Relaxed point defects in BaHoCuS3 (Cmcm)

Each is one defect in a periodic cell, named by the atoms that it adds and removes. Nearby atoms may have rearranged, and its site needn't be the most stable one. Unless it was free, the lattice is the bulk crystal's, which may come from another functional.

One S vacancy (Ba10Cu10Ho10S29, charge +2), relaxed in r2SCAN:
59
Lattice="0 0 10.1772 -9.9874 -6.7629 0 9.9874 -6.7629 0" pbc="T T T"
Ho -2.038 -6.782 0.058
Ho 2.039 -6.782 0.057
S -2.007 -11.785 0.591
S 2.008 -11.784 0.591
S 0.001 -5.053 0.648
S -3.989 -5.01 0.625
S 3.991 -5.011 0.622
Ba 0.001 -10.144 2.329
Ba -3.976 -10.046 2.502
Ba 3.974 -10.047 2.503
S -5.997 -7.619 2.546
S 5.998 -7.618 2.545
Cu -7.989 -6.305 2.54
Cu -3.995 -6.31 2.529
Cu 3.995 -6.309 2.527
Cu 7.99 -6.304 2.542
Ba -1.98 -3.259 2.488
Ba 1.984 -3.26 2.484
S 0.001 -0.847 2.526
S -1.983 -7.655 2.611
S 1.983 -7.657 2.611
Cu 0.001 -6.352 2.587
S -1.974 -11.712 4.445
S 1.975 -11.714 4.444
S -4.065 -4.933 4.419
S 4.066 -4.933 4.417
S -0.001 -5.079 4.516
Ho -2.21 -6.572 5.036
Ho 2.211 -6.569 5.032
Ho 0.001 -13.51 5.067
Ho -6.056 -6.78 5.087
Ho 6.057 -6.778 5.086
S -3.943 -8.515 5.725
S 3.945 -8.513 5.722
S -1.993 -1.78 5.699
S 1.995 -1.78 5.701
S 0.001 -12.657 7.615
Cu -7.999 -7.223 7.614
Cu 8 -7.223 7.613
S -5.978 -5.927 7.627
S -1.994 -5.944 7.619
S 1.994 -5.947 7.618
S 5.979 -5.928 7.626
Ba -3.991 -3.459 7.638
Ba 3.992 -3.46 7.64
Ba 0 -3.441 7.596
Ba -2.072 -10.321 7.741
Ba 2.072 -10.319 7.742
Cu -4 -7.237 7.654
Cu 4 -7.238 7.654
Cu 0 -6.899 7.95
S -0.001 -8.564 9.466
S -1.996 -1.792 9.523
S 1.997 -1.792 9.524
S -3.998 -8.556 9.564
S 3.999 -8.557 9.564
Ho 0.001 -0.043 10.145
Ho -5.999 -6.789 10.17
Ho 6 -6.791 10.169

One S vacancy (Ba10Cu10Ho10S29, charge +1, atomic moments summing to 0.4 μB), relaxed in r2SCAN:
59
Lattice="0 0 10.1772 -9.9874 -6.7629 0 9.9874 -6.7629 0" pbc="T T T"
Ho -2.001 -6.773 0.026
Ho 2 -6.773 0.025
S -2.01 -11.773 0.602
S 2.01 -11.77 0.604
S -3.982 -5.007 0.64
S 3.983 -5.007 0.64
S 0.001 -5.026 0.657
Ba -0.003 -10.121 2.381
Ba -3.986 -10.058 2.532
Ba 3.993 -10.058 2.533
S -5.993 -7.619 2.55
S 5.994 -7.617 2.549
Cu -7.987 -6.308 2.54
Cu -3.977 -6.315 2.548
Cu 3.977 -6.315 2.548
Cu 7.99 -6.306 2.541
Ba -1.981 -3.278 2.521
Ba 1.98 -3.277 2.519
S 0.001 -0.851 2.534
S -1.977 -7.657 2.596
S 1.977 -7.659 2.595
Cu 0 -6.343 2.591
S -1.98 -11.722 4.449
S 1.981 -11.722 4.448
S -4.002 -4.973 4.453
S 0 -5.008 4.482
S 4.004 -4.972 4.451
Ho 0.001 -13.513 5.077
Ho -6.02 -6.768 5.095
Ho 6.022 -6.767 5.094
Ho -2.086 -6.657 5.079
Ho 2.087 -6.656 5.078
S -3.963 -8.517 5.723
S 3.965 -8.515 5.72
S -1.996 -1.766 5.713
S 1.998 -1.765 5.713
S 0.001 -12.643 7.621
Cu -7.994 -7.203 7.624
Cu -3.992 -7.216 7.643
Cu 0 -7.174 7.615
Cu 3.993 -7.216 7.643
Cu 7.997 -7.206 7.624
S -5.986 -5.899 7.631
S -1.974 -5.933 7.638
S 1.974 -5.936 7.638
S 5.987 -5.901 7.631
Ba -3.998 -3.467 7.636
Ba 0.004 -3.466 7.622
Ba 3.993 -3.466 7.636
Ba -2.034 -10.247 7.669
Ba 2.034 -10.242 7.666
S -0.001 -8.543 9.479
S -1.998 -1.78 9.531
S 1.999 -1.778 9.531
S -3.991 -8.542 9.552
S 3.99 -8.543 9.554
Ho -5.987 -6.776 10.172
Ho 5.988 -6.777 10.172
Ho 0.001 -0.023 10.156

One Ba vacancy (Ba9Cu10Ho10S30, charge -2), loosely relaxed in r2SCAN:
59
Lattice="0 0 10.1772 -9.9874 -6.7629 0 9.9874 -6.7629 0" pbc="T T T"
Ho -0.002 -13.491 0.028
Ho -5.995 -6.771 0.011
Ho -1.977 -6.753 0.009
Ho 1.974 -6.754 0.011
Ho 5.992 -6.77 0.01
S -2.015 -11.822 0.598
S 2.013 -11.824 0.599
S -4.025 -4.98 0.629
S 4.024 -4.979 0.631
S -0.002 -4.934 0.612
Ba -3.744 -10.051 2.54
Ba 3.742 -10.05 2.538
S -5.945 -7.684 2.541
S 5.945 -7.683 2.541
S -1.951 -7.558 2.54
S 1.951 -7.559 2.541
Cu -7.992 -6.336 2.539
Cu -3.968 -6.319 2.537
Cu 3.965 -6.318 2.537
Cu 7.994 -6.332 2.539
Cu -0.002 -6.244 2.539
Ba -2.057 -3.301 2.539
Ba 2.055 -3.302 2.54
S -0.001 -0.91 2.541
S -4.026 -4.981 4.446
S 4.024 -4.981 4.448
S -2.016 -11.823 4.482
S 2.014 -11.823 4.479
S -0.002 -4.935 4.467
Ho 0 -13.492 5.051
Ho -5.994 -6.77 5.069
Ho -1.976 -6.752 5.069
Ho 1.975 -6.752 5.069
Ho 5.993 -6.77 5.068
S -3.959 -8.534 5.723
S -0.001 -8.485 5.743
S 3.959 -8.533 5.724
S -2.005 -1.789 5.719
S 2.003 -1.791 5.72
S -0.001 -12.682 7.627
Ba -1.964 -10.232 7.629
Ba 1.959 -10.232 7.63
Cu -7.988 -7.224 7.627
Cu -3.972 -7.208 7.629
Cu -0.002 -7.18 7.629
Cu 3.97 -7.207 7.63
Cu 7.985 -7.222 7.627
S -5.988 -5.915 7.627
S -2.008 -5.852 7.627
S 2.004 -5.853 7.628
S 5.985 -5.915 7.628
Ba -4.02 -3.458 7.629
Ba 4.022 -3.456 7.628
Ba -0.004 -3.434 7.628
S -3.961 -8.535 9.534
S -0.003 -8.485 9.514
S 3.957 -8.537 9.533
S -2.005 -1.788 9.535
S 2.001 -1.79 9.536

One Ho vacancy (Ba10Cu10Ho9S30, charge -3), loosely relaxed in r2SCAN:
59
Lattice="0 0 10.1772 -9.9874 -6.7629 0 9.9874 -6.7629 0" pbc="T T T"
S -2.198 -11.659 0.647
S 2.2 -11.659 0.648
S 0.002 -4.998 0.629
S -3.946 -5.009 0.653
S 3.95 -5.011 0.651
Ba 0.002 -10.258 2.3
S -1.965 -7.682 2.541
S 1.965 -7.684 2.54
Cu -7.977 -6.323 2.49
Cu -3.942 -6.336 2.546
Cu -0.001 -6.34 2.529
Cu 3.939 -6.339 2.544
Cu 7.979 -6.321 2.491
Ba -1.964 -3.19 2.467
Ba 1.963 -3.19 2.463
S 0.001 -0.786 2.507
Ba -4.021 -10.079 2.561
Ba 4.024 -10.081 2.567
S -5.961 -7.629 2.556
S 5.962 -7.628 2.552
S -3.962 -5.003 4.449
S -0.002 -4.988 4.409
S 3.964 -5.003 4.444
S -2.019 -11.755 4.45
S 2.02 -11.757 4.451
Ho -9.986 -6.762 5.085
Ho -6 -6.762 5.087
Ho -1.965 -6.763 5.084
Ho 1.966 -6.76 5.083
Ho 6.003 -6.76 5.083
S -3.962 -8.519 5.723
S 3.965 -8.519 5.72
S -2.019 -1.767 5.716
S 2.023 -1.77 5.722
S 0.002 -8.539 5.76
Cu -3.94 -7.183 7.623
Cu 0.001 -7.181 7.635
Cu 3.942 -7.187 7.622
S -5.962 -5.897 7.618
S 5.966 -5.9 7.614
S -1.964 -5.839 7.628
S 1.967 -5.84 7.628
Ba -4.025 -3.442 7.603
Ba 4.041 -3.447 7.606
S 0.001 -12.736 7.662
Ba -1.975 -10.337 7.707
Ba 1.977 -10.338 7.701
Cu -7.981 -7.206 7.68
Cu 7.987 -7.211 7.681
Ba -0.003 -3.266 7.869
S -3.949 -8.509 9.518
S 0.002 -8.526 9.534
S 3.946 -8.516 9.514
S -2.196 -1.87 9.524
S 2.197 -1.866 9.526
Ho -6.043 -6.76 10.174
Ho -2.013 -6.761 10.173
Ho 2.016 -6.763 10.173
Ho 6.045 -6.765 10.171

One Ho vacancy (Ba10Cu10Ho9S30, charge -2, atomic moments summing to 0.8 μB), loosely relaxed in r2SCAN:
59
Lattice="0 0 10.1772 -9.9874 -6.7629 0 9.9874 -6.7629 0" pbc="T T T"
Ho -6.038 -6.766 0.001
S -2.18 -11.666 0.642
S -3.953 -5.007 0.648
S 0.003 -5.001 0.629
S 3.956 -5.015 0.638
S 2.181 -11.667 0.654
Ba -0.001 -10.206 2.319
S -1.979 -7.665 2.544
S 1.978 -7.668 2.539
S 5.994 -7.614 2.542
Cu -8.032 -6.298 2.487
Cu -3.966 -6.327 2.545
Cu -0.001 -6.342 2.532
Cu 3.961 -6.333 2.539
Cu 8.041 -6.298 2.474
Ba -1.972 -3.219 2.471
Ba 1.979 -3.225 2.473
S 0.004 -0.781 2.5
Ba -4.031 -10.071 2.558
Ba 4.033 -10.068 2.573
S -5.991 -7.612 2.559
S -2.013 -11.754 4.447
S 0.001 -4.989 4.416
S 3.967 -5.004 4.444
S 2.015 -11.754 4.459
S -3.966 -5.003 4.455
Ho -9.986 -6.762 5.085
Ho -5.992 -6.766 5.093
Ho -1.968 -6.762 5.087
Ho 1.97 -6.762 5.081
Ho 5.994 -6.76 5.075
S -3.964 -8.521 5.727
S 0.002 -8.535 5.748
S 3.968 -8.523 5.717
S -2.013 -1.769 5.711
S 2.015 -1.77 5.723
Cu -3.959 -7.191 7.631
Cu 0.002 -7.18 7.63
Cu 3.968 -7.198 7.625
S -5.992 -5.91 7.627
S -1.976 -5.855 7.628
S 1.981 -5.86 7.624
S 5.994 -5.914 7.609
Ba -4.024 -3.458 7.597
Ba 4.03 -3.456 7.611
S -0.002 -12.744 7.67
Ba -1.967 -10.299 7.696
Ba 1.962 -10.305 7.697
Cu -8.04 -7.227 7.696
Cu 8.036 -7.228 7.684
Ba 0.003 -3.318 7.85
S -3.954 -8.511 9.53
S -0.001 -8.52 9.537
S 3.955 -8.521 9.52
S -2.178 -1.859 9.516
S 2.185 -1.86 9.527
Ho -2.012 -6.76 10.174
Ho 2.015 -6.764 10.171
Ho 6.04 -6.76 10.169

One interstitial S atom (Ba10Cu10Ho10S31, charge -2), loosely relaxed in r2SCAN:
61
Lattice="0 0 10.1772 -9.9874 -6.7629 0 9.9874 -6.7629 0" pbc="T T T"
Ho 5.993 -6.924 0.049
Ho -6.023 -6.98 0.05
Ho 2.015 -6.896 0.067
S 3.89 -2.72 0.519
S 1.955 -11.756 0.62
S -3.957 -5.004 0.637
S -2.109 -11.768 0.655
S 0.127 -5.006 0.693
S 4.022 -5.499 0.785
Ba 4.001 -10.175 2.508
Ba -0.076 -10.1 2.522
Ba -4.047 -10.009 2.549
Ba -1.916 -3.346 2.524
S -0.022 -0.837 2.532
S 1.961 -7.794 2.631
S 6.054 -7.791 2.626
S -1.973 -7.61 2.555
Cu 0.068 -6.366 2.578
Cu -3.901 -6.254 2.586
Cu 7.939 -6.34 2.559
Cu -8.081 -6.243 2.572
S -5.991 -7.331 2.707
Cu 4.002 -6.594 2.728
Ba 2.031 -3.238 2.701
S -2.05 -11.766 4.464
S 1.934 -11.665 4.497
S 3.996 -5.073 4.49
S 0.038 -5.029 4.486
S -3.922 -4.913 4.511
Ho -0.02 -13.48 5.076
Ho 2.002 -6.815 5.145
Ho 5.991 -6.802 5.135
Ho -1.987 -6.744 5.102
Ho -5.989 -6.644 5.175
S -4.023 -8.469 5.71
S -1.964 -1.756 5.744
S 2.022 -1.702 5.685
S 3.995 -8.562 5.774
S -0.029 -8.527 5.759
Cu -3.918 -7.064 7.549
Cu -8.065 -7.02 7.489
Ba 0.043 -3.444 7.548
S -0.09 -12.538 7.581
Ba -2.046 -10.198 7.568
S -1.916 -5.795 7.615
Ba 1.97 -10.227 7.656
Cu 0.003 -7.197 7.677
Cu 3.99 -7.236 7.681
Cu 7.978 -7.184 7.655
S 2.01 -5.919 7.69
S 5.967 -5.914 7.683
S -5.987 -5.845 7.711
Ba -3.976 -3.469 7.651
Ba 3.985 -3.395 7.788
S 1.651 -1.593 9.263
S -3.675 -8.383 9.362
S 3.991 -8.686 9.519
S -0.013 -8.589 9.548
S -1.974 -1.832 9.513
Ho -0.066 -13.453 10.138
Ho -1.925 -6.687 10.176

One interstitial S atom (Ba10Cu10Ho10S31, charge -1, atomic moments summing to 0.7 μB), loosely relaxed in r2SCAN:
61
Lattice="0 0 10.1772 -9.9874 -6.7629 0 9.9874 -6.7629 0" pbc="T T T"
Ho -6.038 -6.979 0.008
Ho -1.939 -6.709 0.034
Ho 6.03 -6.9 0.053
Ho 2.038 -6.815 0.087
S 3.391 -2.835 0.213
S 1.995 -11.768 0.633
S -3.973 -5.024 0.631
S -2.074 -11.75 0.67
S 0.098 -4.998 0.705
S 4.108 -5.375 0.846
Ba -4.095 -10.025 2.413
Ba 4.024 -10.138 2.498
Ba -1.936 -3.338 2.527
S -0.003 -0.849 2.53
Ba -0.046 -10.081 2.551
S 6.059 -7.769 2.636
S 1.981 -7.735 2.638
S -1.982 -7.627 2.577
S -5.961 -7.471 2.648
Cu -8.024 -6.295 2.56
Cu -3.914 -6.257 2.585
Cu 0.045 -6.347 2.595
Cu 7.959 -6.341 2.575
Cu 4.021 -6.547 2.749
Ba 2.014 -3.294 2.813
S -2.051 -11.733 4.449
S 1.98 -11.697 4.465
S 4.015 -5.053 4.525
S 0.02 -5.036 4.525
S -3.928 -4.928 4.505
Ho -0.028 -13.459 5.061
Ho -1.989 -6.762 5.119
Ho 6.016 -6.792 5.146
Ho -5.961 -6.653 5.126
Ho 2.018 -6.823 5.169
S -3.997 -8.48 5.708
S -1.953 -1.756 5.741
S 1.998 -1.692 5.661
S 4.018 -8.562 5.789
S -0.004 -8.535 5.774
Cu -8.034 -6.995 7.454
Ba 4.021 -3.427 7.493
S -0.066 -12.54 7.582
Ba -2.042 -10.186 7.624
Cu -3.948 -7.153 7.614
Cu 7.993 -7.189 7.649
Ba 0.014 -3.467 7.579
Ba 2.014 -10.222 7.692
Cu 0.014 -7.195 7.683
Cu 3.999 -7.226 7.688
S -5.972 -5.87 7.684
S -1.952 -5.856 7.652
S 2.018 -5.903 7.703
S 5.986 -5.907 7.693
Ba -3.966 -3.474 7.675
S 1.653 -1.526 9.247
S -3.769 -8.46 9.495
S -1.959 -1.803 9.531
S 4.008 -8.617 9.56
S 0.026 -8.546 9.579
Ho -0.077 -13.403 10.175

One interstitial Ba atom (Ba11Cu10Ho10S30, charge +2), relaxed in r2SCAN:
61
Lattice="0 0 10.1772 -9.9874 -6.7629 0 9.9874 -6.7629 0" pbc="T T T"
S -0.076 -5.087 0.521
S 4.102 -5.115 0.503
S -2.027 -11.704 0.627
S 1.997 -11.65 0.644
S -3.965 -4.947 0.635
Ba 2.05 -3.149 0.984
Ba -4.01 -10.051 2.513
Ba -0.021 -9.986 2.507
Ba 4.018 -9.988 2.516
S -6.079 -7.665 2.513
S -2.031 -7.606 2.508
S 1.994 -7.579 2.508
S 6.027 -7.604 2.508
Cu -8.002 -6.295 2.509
Cu -4.034 -6.319 2.507
Cu 0.009 -6.261 2.513
Cu 3.98 -6.282 2.501
Cu 8.031 -6.296 2.505
Ba -1.988 -3.291 2.508
S 0.075 -0.9 2.511
Ba 1.948 -3.146 4.041
S -2.027 -11.703 4.388
S 1.996 -11.65 4.379
S -3.967 -4.952 4.388
S -0.107 -5.112 4.516
S 4.071 -5.091 4.491
Ho -0.026 -13.313 5.062
Ho 1.994 -6.895 5.088
Ho -2.085 -6.824 5.069
Ho 6.069 -6.803 5.061
Ho -5.969 -6.56 5.057
S -4.123 -8.502 5.68
S -0.041 -8.545 5.693
S 4.038 -8.534 5.685
S -1.869 -1.725 5.681
S 2.004 -1.369 6.042
S -0.085 -12.416 7.6
Ba -2.068 -10.138 7.61
Ba 2.001 -10.103 7.597
Cu -4.059 -7.182 7.594
Cu -0.005 -7.187 7.592
Cu 4.021 -7.192 7.594
Cu 8.057 -7.152 7.593
Cu -7.981 -6.564 7.6
S -2.035 -5.927 7.601
S 2.003 -5.878 7.597
S 6.032 -5.916 7.595
S -5.893 -5.659 7.6
Ba -0.077 -3.499 7.615
Ba 4.075 -3.496 7.59
Ba -3.922 -3.377 7.586
S 1.99 -1.37 9.162
S -4.122 -8.493 9.521
S -0.039 -8.534 9.506
S 4.04 -8.54 9.501
S -1.871 -1.729 9.508
Ho -0.024 -13.321 10.142
Ho 2.003 -6.896 10.105
Ho -2.072 -6.807 10.133
Ho 6.082 -6.819 10.126
Ho -5.966 -6.554 10.14

One interstitial Ho atom (Ba10Cu10Ho11S30, charge +3), relaxed in r2SCAN:
61
Lattice="0 0 10.1772 -9.9874 -6.7629 0 9.9874 -6.7629 0" pbc="T T T"
Ho -2.082 -6.842 0.006
Ho 6.078 -6.839 0.003
Ho -5.944 -6.67 0
Ho 1.998 -7.251 0.145
S -2.039 -11.744 0.626
S 1.997 -11.733 0.603
S -3.952 -4.989 0.637
S 0.038 -5.093 0.801
S 3.96 -5.092 0.8
S -5.997 -7.596 2.518
Cu -8.001 -6.293 2.505
Cu 7.971 -6.284 2.548
S -0.008 -0.834 2.514
Ba -0.022 -10.095 2.576
Ba 4.019 -10.098 2.579
Ba -3.995 -10.019 2.553
S -1.975 -7.617 2.568
S 5.985 -7.618 2.567
Cu -3.975 -6.306 2.553
Ba -1.987 -3.26 2.556
S 2.007 -7.698 2.701
Cu 0.048 -6.412 2.684
Cu 3.973 -6.406 2.679
Ba 1.993 -3.169 3.059
S 1.997 -11.718 4.43
S -2.044 -11.713 4.456
S -3.948 -4.959 4.454
S 0.018 -5.011 4.524
S 3.977 -5.012 4.519
Ho -0.034 -13.412 5.03
Ho -5.96 -6.651 5.033
Ho -1.979 -6.752 5.119
Ho 5.977 -6.749 5.117
Ho 1.998 -6.805 5.212
S -3.957 -8.462 5.64
S -2.034 -1.699 5.635
S 1.995 -1.674 5.693
S 0.013 -8.504 5.812
S 3.984 -8.504 5.81
Ba -0.169 -3.352 7.213
Ba 4.154 -3.356 7.205
Cu -7.982 -7.064 7.519
S -0.02 -12.656 7.603
Ba -2.004 -10.256 7.62
Ba 1.994 -10.292 7.587
Cu -3.97 -7.217 7.609
Cu 7.957 -7.19 7.596
S -5.966 -5.89 7.606
Ba -3.984 -3.489 7.618
Cu -0.025 -7.2 7.719
Cu 4.007 -7.215 7.723
S -1.981 -5.896 7.68
S 5.963 -5.892 7.677
S 1.994 -5.825 7.855
S 1.996 -1.648 9.384
S -4.05 -8.552 9.509
S -1.946 -1.78 9.496
S -0.059 -8.623 9.564
S 4.055 -8.627 9.566
Ho 1.997 -4.109 9.799
Ho -0.051 -13.429 10.175

One interstitial Cu atom (Ba10Cu11Ho10S30, charge +1), loosely relaxed in r2SCAN:
61
Lattice="0 0 10.1772 -9.9874 -6.7629 0 9.9874 -6.7629 0" pbc="T T T"
Ho -0.003 -13.51 0.013
Ho -1.998 -6.748 0.013
Ho 1.963 -6.737 0.016
Ho 6.024 -6.736 0.015
Cu -6.002 -9.446 0.277
S 1.983 -11.716 0.619
S -3.984 -4.957 0.625
S -1.978 -11.736 0.65
S -0.021 -4.977 0.653
S 3.992 -4.921 0.676
S -6.005 -7.709 2.421
S -2.011 -7.628 2.538
Cu -7.961 -6.326 2.506
Cu -4.035 -6.338 2.504
Ba -2.018 -3.28 2.549
S 0.013 -0.863 2.539
Ba 0.014 -10.042 2.551
Ba 3.997 -10.016 2.554
S 1.986 -7.59 2.557
S 6.004 -7.585 2.557
Cu -0.038 -6.303 2.568
Cu 3.993 -6.308 2.579
Cu 8.028 -6.293 2.566
Ba -3.933 -10.095 2.735
Ba 1.93 -3.335 2.737
S 2.008 -11.77 4.421
S -4.012 -5.013 4.413
S -1.973 -11.773 4.51
S -0.029 -5.012 4.509
S 3.993 -5.03 4.492
Ho -5.995 -6.755 5.009
Ho -9.982 -6.76 5.086
Ho -2.01 -6.761 5.086
Ho 1.977 -6.803 5.123
Ho 6.01 -6.804 5.123
S -3.994 -8.527 5.691
S -0.014 -8.542 5.738
S 3.992 -8.542 5.738
S -1.986 -1.786 5.731
S 1.992 -1.761 5.692
Ba 3.998 -3.511 7.371
S -5.987 -5.869 7.547
S 0.022 -12.676 7.64
Cu -7.951 -7.195 7.605
Cu -4.032 -7.217 7.611
Cu -0.011 -7.201 7.647
Cu 8.002 -7.216 7.64
S -2.026 -5.915 7.64
Ba -1.996 -10.234 7.658
Ba 2.006 -10.206 7.653
Cu 3.99 -7.22 7.658
S 1.988 -5.896 7.652
S 5.999 -5.902 7.651
Ba -0.015 -3.472 7.663
Ba -4.005 -3.441 7.654
S -4.063 -8.545 9.532
S 2.059 -1.774 9.524
S -0.008 -8.509 9.569
S 3.991 -8.477 9.597
S -1.994 -1.747 9.569
Ho -5.994 -6.585 10.109

S in place of one Ba atom (Ba9Cu10Ho10S31, charge -2), loosely relaxed in r2SCAN:
60
Lattice="0 0 10.1772 -9.9874 -6.7629 0 9.9874 -6.7629 0" pbc="T T T"
Ho -6.024 -6.807 0.006
Ho -2.011 -6.745 0.01
Ho -0.003 -0.004 0.02
S -0.035 -4.893 0.543
S 2.004 -11.857 0.587
S -2.029 -11.849 0.586
S -4.051 -5.004 0.615
S 3.997 -4.996 0.612
S 2.042 -7.286 2.353
Ba -3.732 -10.054 2.544
Ba 3.846 -10.106 2.522
S -5.961 -7.712 2.537
S 5.992 -7.698 2.519
S -1.991 -7.543 2.539
Cu -8.002 -6.354 2.535
Cu 8.021 -6.35 2.529
Cu -3.996 -6.324 2.536
Cu 4.212 -6.257 2.525
Cu -0.147 -6.136 2.468
Ba -2.062 -3.33 2.547
S -0.004 -0.946 2.531
Ba 2.043 -3.351 2.587
S 1.161 -8.985 3.149
S -2.027 -11.854 4.474
S 2.011 -11.889 4.499
S 3.986 -5.053 4.458
S -4.047 -5.016 4.46
S -0.029 -5.027 4.471
Ho 1.864 -7.028 4.981
Ho 9.973 -6.757 5.039
Ho -6.015 -6.809 5.07
Ho -2.026 -6.793 5.097
Ho 5.972 -6.791 5.063
S -3.99 -8.574 5.747
S 3.967 -8.59 5.719
S -2.027 -1.824 5.701
S 1.977 -1.829 5.713
S -0.169 -8.541 5.967
S 1.977 -5.87 7.482
S -0.033 -12.724 7.621
Cu 7.955 -7.268 7.614
Cu -8.002 -7.249 7.616
Cu -3.99 -7.208 7.632
Cu 3.96 -7.215 7.58
S -6.014 -5.94 7.627
S 5.969 -5.935 7.615
S -2.056 -5.831 7.637
Ba -4.069 -3.476 7.63
Ba -0.032 -3.454 7.599
Ba 3.991 -3.48 7.582
Ba -2.025 -10.289 7.73
Ba 1.95 -10.283 7.676
Cu -0.089 -7.131 7.717
S -3.982 -8.55 9.531
S 3.921 -8.517 9.501
S -2.034 -1.814 9.532
S 1.985 -1.826 9.515
S -0.006 -8.468 9.576
Ho 1.94 -6.688 9.964
Ho 5.982 -6.798 10.157

S in place of one Ba atom (Ba9Cu10Ho10S31, charge -4), relaxed in r2SCAN:
60
Lattice="0 0 10.1772 -9.9874 -6.7629 0 9.9874 -6.7629 0" pbc="T T T"
Ho 5.914 -6.852 0.021
Ho -5.949 -6.841 0.019
Ho -0.01 -0.12 0.028
S -2.045 -12.035 0.492
S 2.01 -12.024 0.488
S 4.077 -4.952 0.542
S -4.115 -4.938 0.542
S -0.009 -4.817 0.548
S 0.023 -10.002 2.546
Ba 2.984 -9.971 2.544
Ba -2.898 -9.947 2.548
S -5.887 -7.721 2.545
S 5.845 -7.736 2.544
S -2.033 -7.091 2.546
S 2.003 -7.143 2.542
Cu -8.041 -6.407 2.543
Cu 8.053 -6.399 2.547
Cu -4.191 -6.119 2.542
Cu 4.13 -6.134 2.545
Cu 0.004 -6.032 2.544
Ba -2.177 -3.36 2.543
Ba 2.165 -3.353 2.546
S -0.009 -1.042 2.545
S 4.076 -4.953 4.549
S -4.117 -4.938 4.543
S -0.008 -4.817 4.54
S -2.043 -12.035 4.602
S 2.014 -12.024 4.598
Ho 5.913 -6.852 5.067
Ho -5.949 -6.843 5.071
Ho -1.975 -6.653 5.112
Ho 1.942 -6.666 5.103
Ho -0.007 -0.119 5.061
S 3.833 -8.552 5.747
S -3.867 -8.549 5.742
S -2.068 -1.89 5.74
S 2.047 -1.885 5.743
S -0.028 -8.414 5.779
S -0.014 -12.798 7.634
Ba -1.956 -10.293 7.635
Ba 1.929 -10.292 7.63
Cu -7.961 -7.287 7.636
Cu 7.94 -7.293 7.631
Cu -3.925 -7.207 7.631
Cu 3.886 -7.204 7.635
Cu -0.034 -7.103 7.633
S -5.987 -5.979 7.632
S 5.959 -5.988 7.634
S -2.035 -5.764 7.634
S 1.987 -5.781 7.631
Ba -4.112 -3.476 7.633
Ba 4.056 -3.49 7.633
Ba -0.004 -3.432 7.633
S 3.832 -8.552 9.521
S -3.87 -8.549 9.521
S -0.026 -8.415 9.487
S -2.07 -1.889 9.524
S 2.045 -1.886 9.526
Ho -1.976 -6.656 10.155
Ho 1.942 -6.663 10.159

S in place of one Ba atom (Ba9Cu10Ho10S31, charge -1, atomic moments summing to 0.8 μB), loosely relaxed in r2SCAN:
60
Lattice="0 0 10.1772 -9.9874 -6.7629 0 9.9874 -6.7629 0" pbc="T T T"
Ho 9.975 -6.754 0.026
S -0.031 -4.928 0.531
S -2.042 -11.839 0.582
S 2.006 -11.842 0.589
S -4.05 -4.992 0.598
S 3.974 -5.031 0.651
S 1.974 -7.369 2.385
Ba -3.751 -10.063 2.542
Ba 3.835 -10.128 2.514
S -5.954 -7.691 2.525
S 5.97 -7.699 2.535
S -1.987 -7.552 2.519
Cu -8.002 -6.341 2.536
Cu -3.984 -6.306 2.515
Cu 8.016 -6.313 2.538
Cu -0.133 -6.161 2.453
Ba -2.031 -3.31 2.526
S -0.012 -0.922 2.533
Cu 4.136 -6.299 2.56
Ba 2.018 -3.319 2.566
S 1.144 -9.005 3.303
S -4.044 -4.997 4.439
S 2.014 -11.882 4.499
S -2.034 -11.835 4.493
S -0.003 -5.039 4.452
S 3.978 -5.047 4.468
Ho 1.952 -6.941 5.033
Ho 9.969 -6.754 5.043
Ho -6.012 -6.814 5.064
Ho -2.05 -6.759 5.054
Ho 5.99 -6.794 5.076
S -3.98 -8.573 5.712
S 3.97 -8.586 5.731
S -2.024 -1.818 5.707
S 1.985 -1.826 5.705
S -0.123 -8.517 5.931
S 1.983 -5.86 7.505
S -0.026 -12.725 7.625
Cu -7.997 -7.256 7.614
Cu 7.95 -7.265 7.623
Cu -3.984 -7.229 7.606
Cu 3.961 -7.229 7.598
S -5.999 -5.949 7.616
S -2.047 -5.852 7.609
S 5.955 -5.939 7.629
Ba -4.039 -3.478 7.632
Ba 3.989 -3.46 7.586
Ba -0.028 -3.433 7.602
Ba -2.029 -10.305 7.697
Ba 1.963 -10.314 7.668
Cu -0.079 -7.128 7.693
S -3.99 -8.555 9.521
S -0.011 -8.487 9.514
S 3.92 -8.532 9.519
S -2.032 -1.811 9.538
S 1.985 -1.821 9.525
Ho 1.955 -6.702 9.979
Ho -6.029 -6.808 10.168
Ho -2.038 -6.755 10.169
Ho 5.987 -6.802 10.174
